Relaxed surfaces of Lu2CrO6 (Pc)

Miller indices refer to the conventional cell with roughly a = 7.5 Å, b = 5.5 Å, c = 5.5 Å, beta = 106.1°. A slab's termination, or an adsorbate's site, needn't be the most stable one. Unless it was free, the lattice is the bulk crystal's, which may come from another functional.

A (111) slab (6 Cr, 12 Lu and 36 O atoms), relaxed in r2SCAN with the first 20 atoms held:
54
Lattice="7.8199 0 0 -2.4346 9.0342 0 0 0 24.6768" pbc="T T F"
O -0.198 3.843 9.574
O 0.301 6.404 9.597
O 3.615 2.848 10.198
O -1.469 8.653 10.214
O 2.42 8.922 10.343
O 5.259 4.961 10.54
Lu 2.845 0.635 10.813
Lu 6.928 0.532 10.952
Cr 0.544 3.737 11.021
O 1.906 4.629 10.987
O 0.922 2.123 11.174
Cr 4.701 3.59 11.219
Lu 2.378 6.852 11.159
O 5.926 2.523 11.349
Lu -1.373 6.757 11.286
O 4.369 7.503 11.76
O 0.517 7.726 11.952
O -0.385 4.482 12.183
O 3.715 1.511 12.712
O 4.214 4.072 12.735
O 3.496 7.532 6.61
O 1.071 2.19 7.24
O -0.532 5.058 7.229
O 4.937 2.098 7.31
O 4.336 4.938 7.315
O 0.922 7.398 7.281
Lu 6.929 2.883 7.71
Cr 4.271 6.544 7.658
O 5.809 7.142 7.732
Lu 3.057 2.947 7.909
O 1.909 4.977 8.029
Cr 0.602 5.954 8.012
Lu 4.919 0.051 8.138
Lu 1.013 0.156 8.104
O 2.937 0.847 8.65
O 6.908 0.917 8.726
O 3.533 6.865 9.102
O -0.027 0.442 13.065
O 2.49 6.385 13.348
O -1.466 6.605 13.481
Lu 4.347 7.372 13.993
O 5.829 2.354 14.142
Lu 0.611 7.299 14.057
Cr 4.418 1.521 14.203
Lu 6.425 4.609 14.305
Lu 2.615 4.504 14.452
Cr 0.577 0.861 14.562
O 2.307 8.942 14.58
O 2.039 0.127 14.717
O 0.736 2.479 14.73
O 0.561 5.306 14.923
O 4.454 5.413 15.036
O 3.482 2.427 15.188
O 7.394 0.055 15.568

A (111) slab (6 Cr, 12 Lu and 36 O atoms), relaxed in r2SCAN with the first 17 atoms held:
54
Lattice="7.8199 0 0 -2.4346 9.0342 0 0 0 24.6768" pbc="T T F"
O 7.394 0.055 6.61
O 3.482 2.427 6.989
O 4.454 5.413 7.141
O 0.561 5.306 7.254
O 0.736 2.479 7.448
O 2.039 0.127 7.46
Cr 0.577 0.861 7.616
O 2.307 8.942 7.597
Lu 2.615 4.504 7.726
Lu 6.425 4.609 7.872
Cr 4.418 1.521 7.974
O 5.829 2.354 8.036
Lu 0.611 7.299 8.121
Lu 4.347 7.372 8.184
O -1.466 6.605 8.697
O 2.49 6.385 8.83
O -0.027 0.442 9.113
O 3.724 1.502 9.455
O 4.135 4.127 9.596
O -0.426 4.47 9.968
O 0.513 7.725 10.238
O 4.361 7.494 10.433
O 1.092 2.237 10.661
O 5.855 2.501 10.9
Lu -1.401 6.771 10.896
Lu 2.385 6.87 11.019
Cr 4.689 3.634 11.07
Cr 0.57 3.73 11.087
Lu 6.908 0.514 11.249
O 1.864 4.705 11.217
Lu 2.865 0.669 11.284
O 5.302 4.952 11.809
O 2.411 8.947 11.814
O -1.435 8.718 11.922
O 3.549 2.943 12.076
O -0.135 3.523 12.549
O 0.065 6.245 12.545
O 3.381 6.836 13.093
O 6.897 0.8 13.481
O 2.929 0.861 13.476
Lu 4.865 0.035 14.028
Lu 1.06 0.073 14.074
Cr 0.411 5.902 14.137
O 1.742 4.971 14.162
Lu 3.012 2.921 14.304
Lu 6.931 2.77 14.464
Cr 4.114 6.523 14.548
O 5.649 7.113 14.462
O 0.665 7.409 14.797
O 4.912 2.067 14.864
O 4.158 4.93 14.928
O -0.709 4.97 14.897
O 1.065 2.088 14.979
O 3.322 7.513 15.58

A (111) slab with H added as an adsorbate (6 Cr, 1 H, 12 Lu and 36 O atoms, net moment 1 μB), relaxed in r2SCAN with the first 17 atoms held:
55
Lattice="7.8199 0 0 -2.4346 9.0342 0 0 0 24.6768" pbc="T T F"
O 3.496 7.532 6.61
O 1.071 2.19 7.239
O -0.532 5.058 7.229
O 4.937 2.098 7.31
O 4.336 4.938 7.314
O 0.922 7.398 7.281
Lu 6.929 2.883 7.71
Cr 4.271 6.544 7.657
O 5.809 7.142 7.732
Lu 3.057 2.947 7.909
O 1.909 4.977 8.029
Cr 0.602 5.954 8.011
Lu 4.919 0.051 8.137
Lu 1.013 0.156 8.103
O 2.937 0.847 8.649
O 6.908 0.917 8.725
O 3.533 6.865 9.102
O -0.147 3.64 9.631
O 0.238 6.361 9.594
O 3.58 2.925 10.112
O -1.428 8.755 10.247
O 2.437 8.975 10.34
O 5.338 4.946 10.366
Lu 6.932 0.545 10.947
Lu 2.893 0.694 10.878
O 1.891 4.691 10.989
Cr 4.716 3.638 11.116
Cr 0.57 3.752 11.093
Lu 2.393 6.891 11.103
Lu -1.375 6.799 11.24
O 5.881 2.515 11.333
O 1.035 2.226 11.482
O 4.388 7.522 11.709
O 0.524 7.752 11.9
O -0.406 4.501 12.222
O 4.145 4.147 12.569
O 3.649 1.492 12.763
O -0.092 0.465 13.169
O 2.488 6.421 13.263
O -1.453 6.662 13.449
Lu 4.324 7.399 13.945
Lu 0.631 7.337 14.003
Cr 4.452 1.481 14.217
O 5.749 2.487 14.316
Lu 6.44 4.673 14.3
Lu 2.636 4.582 14.358
O 2.399 8.869 14.487
Cr 0.54 0.779 14.682
O 2.078 0.154 14.801
O 0.596 5.337 14.884
O 0.608 2.359 15.027
O 4.451 5.452 14.971
O 3.362 2.568 15.267
H 2.615 2.03 15.572
O 4.988 8.902 15.653

A (111) slab with H added as an adsorbate (6 Cr, 1 H, 12 Lu and 36 O atoms, net moment 1 μB), relaxed in r2SCAN with the first 17 atoms held:
55
Lattice="7.8199 0 0 -2.4346 9.0342 0 0 0 24.6768" pbc="T T F"
O 7.394 0.055 6.61
O 3.482 2.427 6.989
O 4.454 5.413 7.141
O 0.561 5.306 7.254
O 0.736 2.479 7.448
O 2.039 0.127 7.46
Cr 0.577 0.861 7.616
O 2.307 8.942 7.597
Lu 2.615 4.504 7.726
Lu 6.425 4.609 7.872
Cr 4.418 1.521 7.974
O 5.829 2.354 8.036
Lu 0.611 7.299 8.121
Lu 4.347 7.372 8.184
O -1.466 6.605 8.697
O 2.49 6.385 8.83
O -0.027 0.442 9.113
O 3.711 1.496 9.448
O 4.068 4.114 9.616
O -0.44 4.507 10.019
O 0.496 7.698 10.258
O 4.369 7.499 10.418
O 1.072 2.268 10.687
O 5.835 2.54 10.913
Lu -1.421 6.752 10.903
Lu 2.402 6.903 11.015
Cr 4.637 3.634 11.089
Cr 0.555 3.76 11.135
Lu 6.917 0.534 11.216
Lu 2.828 0.661 11.278
O 1.833 4.749 11.3
O 2.413 9.011 11.724
O 5.223 4.965 11.824
O -1.458 8.689 11.92
O 3.509 2.909 12.098
O -0.134 3.538 12.604
O -0.09 6.249 12.696
O 3.163 6.897 13.098
O 6.893 0.79 13.437
O 2.906 0.775 13.478
Lu 4.878 0.081 13.943
Lu -1.419 8.971 14.098
Lu 2.979 2.836 14.321
Cr 0.168 5.901 14.293
Lu 6.967 2.677 14.476
O 1.604 5.137 14.466
Cr 3.718 6.558 14.652
O 5.286 7.168 14.662
O 4.908 2.073 14.837
O -0.973 4.854 14.922
O 1.069 1.981 15.006
O 4.073 4.789 15.031
O 0.186 7.371 15.014
H 5.051 4.761 15.09
O 2.929 7.636 15.609

A (111) slab with H added as an adsorbate (6 Cr, 1 H, 12 Lu and 36 O atoms, net moment 1 μB), relaxed in r2SCAN with the first 17 atoms held:
55
Lattice="7.8199 0 0 -2.4346 9.0342 0 0 0 24.6768" pbc="T T F"
O 3.496 7.532 6.61
O 1.071 2.19 7.239
O -0.532 5.058 7.229
O 4.937 2.098 7.31
O 4.336 4.938 7.314
O 0.922 7.398 7.281
Lu 6.929 2.883 7.71
Cr 4.271 6.544 7.657
O 5.809 7.142 7.732
Lu 3.057 2.947 7.909
O 1.909 4.977 8.029
Cr 0.602 5.954 8.011
Lu 4.919 0.051 8.137
Lu 1.013 0.156 8.103
O 2.937 0.847 8.649
O 6.908 0.917 8.725
O 3.533 6.865 9.102
O 0.244 6.354 9.595
O -0.094 3.602 9.67
O 3.508 2.964 10.107
O -1.424 8.772 10.244
O 5.345 4.945 10.347
O 2.429 8.963 10.33
Lu 6.905 0.543 10.927
Lu 2.89 0.709 10.882
Cr 4.68 3.654 11.097
Lu 2.391 6.922 11.141
Cr 0.573 3.716 11.159
O 1.842 4.745 11.163
Lu -1.359 6.791 11.186
O 5.791 2.481 11.307
O 1.077 2.202 11.549
O 4.426 7.495 11.67
O 0.502 7.766 11.898
O -0.474 4.362 12.268
O 4.081 4.155 12.544
O 3.727 1.313 12.828
O 7.415 0.584 13.129
O -1.412 6.619 13.393
O 2.502 6.703 13.368
Lu 4.475 7.365 13.897
Lu 0.552 7.456 14.039
Lu 6.472 4.606 14.349
Cr 4.061 1.724 14.395
Lu 2.61 4.74 14.354
O 5.5 2.57 14.46
Cr 0.221 0.93 14.634
O 1.729 0.269 14.657
O 0.595 5.456 14.882
O 0.239 2.509 14.953
O 4.499 5.483 14.954
O 2.987 2.747 15.124
O 4.344 0.086 15.201
H 5.253 0.074 15.568
O 4.661 8.974 15.584
